Relaxed structures from a DFT study of these cases:
- solid Sr(C5Me5)2(thf)2; molecular crystal, 4 formula units per primitive cell
- gaseous Sr(C5Me5)2(thf)2; 4 formula units per primitive cell

They can include metastable forms, forms that only their symmetry keeps from distorting, and reference structures, such as a clean host or a free molecule. Many lattices were held, and may come from another functional.

The crystal (SrC28H46O2), relaxed in rev-vdW-DF2 with the lattice free:
{"group": "C2/c", "cell": {"a": 22.146, "b": 20.285, "c": 15.312, "beta": 130.0}, "sites": [["C", "8f", 0.0179, 0.4157, 0.545], ["C", "8f", 0.039, 0.2849, 0.685], ["C", "8f", 0.054, 0.2353, 0.1733], ["C", "8f", 0.0633, 0.3543, 0.5658], ["C", "8f", 0.0747, 0.2978, 0.6302], ["C", "8f", 0.0785, 0.1882, 0.1225], ["C", "8f", 0.0974, 0.3882, 0.4389], ["C", "8f", 0.1013, 0.3423, 0.5194], ["C", "8f", 0.1038, 0.298, 0.2029], ["C", "8f", 0.1088, 0.4496, 0.8345], ["C", "8f", 0.1116, 0.1467, 0.923], ["C", "8f", 0.113, 0.0167, 0.0395], ["C", "8f", 0.1173, 0.0107, 0.2944], ["C", "8f", 0.1204, 0.2512, 0.6249], ["C", "8f", 0.1212, 0.0777, 0.3466], ["C", "8f", 0.1344, 0.1811, 0.6655], ["C", "8f", 0.1367, 0.2786, 0.5561], ["C", "8f", 0.147, 0.283, 0.1578], ["C", "8f", 0.1737, 0.2416, 0.5163], ["C", "8f", 0.1826, 0.105, 0.0083], ["C", "8f", 0.1838, 0.0466, 0.0612], ["C", "8f", 0.1914, 0.4379, 0.8798], ["C", "8f", 0.1974, 0.11, 0.3829], ["C", "8f", 0.1981, 0.0054, 0.3263], ["C", "8f", 0.2099, 0.4566, 0.3026], ["C", "8f", 0.2183, 0.3375, 0.0053], ["C", "8f", 0.238, 0.4801, 0.8695], ["C", "8f", 0.2406, 0.3855, 0.9555], ["H", "8f", 0.0034, 0.3237, 0.8362], ["H", "8f", 0.0069, 0.2376, 0.6563], ["H", "8f", 0.0094, 0.2462, 0.3894], ["H", "8f", 0.0161, 0.4105, 0.9257], ["H", "8f", 0.0244, 0.4284, 0.0467], ["H", "8f", 0.0358, 0.4024, 0.3663], ["H", "8f", 0.0371, 0.1914, 0.0286], ["H", "8f", 0.0556, 0.4597, 0.5883], ["H", "8f", 0.0603, 0.131, 0.9144], ["H", "8f", 0.0615, 0.0155, 0.9474], ["H", "8f", 0.0668, 0.3422, 0.1626], ["H", "8f", 0.067, 0.2145, 0.2503], ["H", "8f", 0.0689, 0.108, 0.2839], ["H", "8f", 0.0705, 0.0112, 0.201], ["H", "8f", 0.0708, 0.4059, 0.7909], ["H", "8f", 0.0798, 0.4906, 0.773], ["H", "8f", 0.0809, 0.1501, 0.6076], ["H", "8f", 0.0828, 0.2819, 0.7789], ["H", "8f", 0.0856, 0.1364, 0.1486], ["H", "8f", 0.0934, 0.1441, 0.8367], ["H", "8f", 0.0935, 0.0436, 0.0804], ["H", "8f", 0.1067, 0.0306, 0.8294], ["H", "8f", 0.1075, 0.4618, 0.9038], ["H", "8f", 0.1115, 0.2981, 0.0675], ["H", "8f", 0.1214, 0.1994, 0.9465], ["H", "8f", 0.1216, 0.3655, 0.4019], ["H", "8f", 0.1242, 0.0346, 0.5705], ["H", "8f", 0.1248, 0.0709, 0.421], ["H", "8f", 0.1296, 0.435, 0.4794], ["H", "8f", 0.1332, 0.2037, 0.4518], ["H", "8f", 0.1463, 0.306, 0.2957], ["H", "8f", 0.1517, 0.1766, 0.7507], ["H", "8f", 0.1593, 0.3157, 0.9407], ["H", "8f", 0.162, 0.4346, 0.2968], ["H", "8f", 0.1808, 0.1573, 0.6691], ["H", "8f", 0.1868, 0.4618, 0.2136], ["H", "8f", 0.1898, 0.2744, 0.4769], ["H", "8f", 0.1916, 0.1621, 0.359], ["H", "8f", 0.199, 0.0228, 0.766], ["H", "8f", 0.2065, 0.3041, 0.2078], ["H", "8f", 0.2164, 0.362, 0.0684], ["H", "8f", 0.2278, 0.215, 0.5861], ["H", "8f", 0.2392, 0.2034, 0.95], ["H", "8f", 0.2421, 0.0144, 0.9136], ["H", "8f", 0.2423, 0.0803, 0.6561], ["H", "8f", 0.2456, 0.1048, 0.4758], ["O", "8f", 0.1552, 0.2117, 0.1645], ["O", "8f", 0.2184, 0.0734, 0.3242], ["Sr", "8f", 0.2246, 0.362, 0.7562]]}

A free molecule (28 C, 46 H, 2 O and 1 Sr atoms), relaxed in rev-vdW-DF2:
77
pbc="F F F"
H 1.434 -4.715 -0.033
H 1.898 -3.737 1.367
H 2.263 -3.176 -0.278
H -0.5 -4.781 -2.033
H 0.634 -3.494 -2.47
H -1.074 -3.367 -2.934
H -0.911 -2.438 3.542
H 0.42 -1.37 3.073
H 0.645 -3.127 3.063
H -3.988 -2.931 -0.923
H -2.999 -2.509 -2.333
H -3.605 -1.237 -1.254
H -3.873 -2.187 1.695
H -3.357 -0.525 1.39
H -2.732 -1.403 2.803
H -2.379 2.162 -3.741
H -2.116 3.124 -2.279
H -2.877 1.522 -2.173
H 0.32 3.375 -0.143
H -0.251 4.112 -1.649
H 1.482 3.894 -1.373
H -1.31 -0.04 -5.052
H -2.193 -0.687 -3.661
H -0.757 -1.532 -4.271
H 3.622 1.478 -2.713
H 3.418 0.665 -1.158
H 3.126 2.413 -1.291
H 1.395 -1.778 -3.957
H 2.592 -1.467 -2.685
H 2.684 -0.589 -4.217
H -3.215 1.977 1.097
H -2.077 2.749 -0.06
H -0.224 0.822 2.967
H -2.013 0.801 3.082
H 3.752 -0.521 1.035
H 2.5 -1.599 1.743
H 1.366 2.273 1.573
H 3.041 1.983 1.002
H -1.385 4.36 1.587
H -2.924 3.959 2.377
H -1.662 2.935 4.135
H -0.165 3.241 3.231
H 2.783 -0.609 3.918
H 4.359 -0.085 3.289
H 3.54 2.164 3.35
H 1.94 1.564 3.83
O -1.212 1.424 1.259
O 1.845 0.293 1.256
C 1.495 -3.678 0.344
C -0.397 -3.683 -2.127
C -0.079 -2.329 2.828
C -3.183 -2.26 -1.278
C -2.998 -1.513 1.74
C -2.078 2.099 -2.68
C 0.498 3.416 -1.236
C -1.181 -0.537 -4.071
C 2.987 1.451 -1.808
C 1.974 -0.983 -3.466
C -2.213 2.433 0.98
C -1.141 1.365 2.704
C 2.898 -0.578 1.737
C 2.243 1.62 1.674
C -1.974 3.539 2.02
C -1.183 2.829 3.152
C 3.274 -0.03 3.123
C 2.756 1.434 3.104
C 0.151 -3.005 0.31
C -0.706 -2.993 -0.83
C -0.561 -2.429 1.407
C -1.94 -2.397 -0.446
C -1.852 -2.05 0.933
C -0.709 1.493 -2.537
C 0.44 2.079 -1.922
C -0.306 0.276 -3.161
C 1.547 1.21 -2.157
C 1.086 0.098 -2.921
Sr -0.102 -0.269 -0.398

A free molecule (28 C, 46 H, 2 O and 1 Sr atoms), relaxed in rev-vdW-DF2:
77
pbc="F F F"
H 3.399 0.131 -2.769
H 3.46 1.233 -1.376
H 3.424 1.884 -3.017
H 1.69 4.1 -2.762
H 2.14 3.598 -1.124
H 0.548 4.324 -1.424
H 0.275 -1.733 -3.94
H 1.181 -2.038 -2.451
H 1.977 -1.266 -3.832
H -2.218 3.078 -3.322
H -1.552 3.857 -1.875
H -2.663 2.482 -1.719
H -1.769 -1.1 -3.612
H -2.44 0.478 -4.06
H -2.732 -0.172 -2.443
H -3.236 2.612 2.661
H -3.358 0.846 2.692
H -3.337 1.717 1.143
H -0.392 -1.063 4.161
H -1.33 -1.522 2.732
H -2.05 -0.48 3.97
H -1.325 4.609 2.072
H -1.826 3.895 0.531
H -0.178 4.524 0.724
H 2.724 -0.012 2.458
H 1.695 -0.662 3.752
H 2.498 0.906 3.95
H 2.487 3.367 2.812
H 1.879 3.961 1.256
H 2.871 2.491 1.325
H -3.716 -1.207 -0.417
H -3.119 -0.843 1.238
H -0.448 -2.861 -1.022
H -2.019 -2.575 -1.838
H 3.606 -1.431 0.626
H 3.03 -1.283 -1.069
H 0.216 -2.692 1.462
H 1.81 -2.413 2.233
H -3.185 -3.171 1.846
H -4.318 -3.32 0.487
H -2.64 -4.582 -0.663
H -1.501 -4.269 0.663
H 2.899 -3.675 -1.304
H 4.025 -3.702 0.069
H 2.255 -4.625 1.392
H 1.137 -4.429 0.026
O -1.68 -1.5 -0.082
O 1.55 -1.602 0.328
C 3.009 1.084 -2.377
C 1.299 3.633 -1.837
C 1.031 -1.301 -3.265
C -1.817 2.882 -2.31
C -1.963 -0.084 -3.236
C -2.893 1.69 2.157
C -1.114 -0.682 3.422
C -0.981 3.972 1.234
C 1.971 0.263 3.222
C 2.066 3.048 1.84
C -3.046 -1.542 0.397
C -1.524 -2.711 -0.86
C 2.905 -1.833 -0.13
C 1.299 -2.659 1.285
C -3.3 -3.013 0.764
C -2.215 -3.793 -0.027
C 3.034 -3.359 -0.26
C 1.893 -3.913 0.637
C 1.505 1.11 -2.375
C 0.725 2.274 -2.112
C 0.623 0.067 -2.793
C -0.64 1.951 -2.351
C -0.704 0.59 -2.771
C -1.392 1.59 2.161
C -0.596 0.557 2.744
C -0.52 2.63 1.724
C 0.769 0.957 2.649
C 0.816 2.236 2.019
Sr 0.021 0.49 -0.039
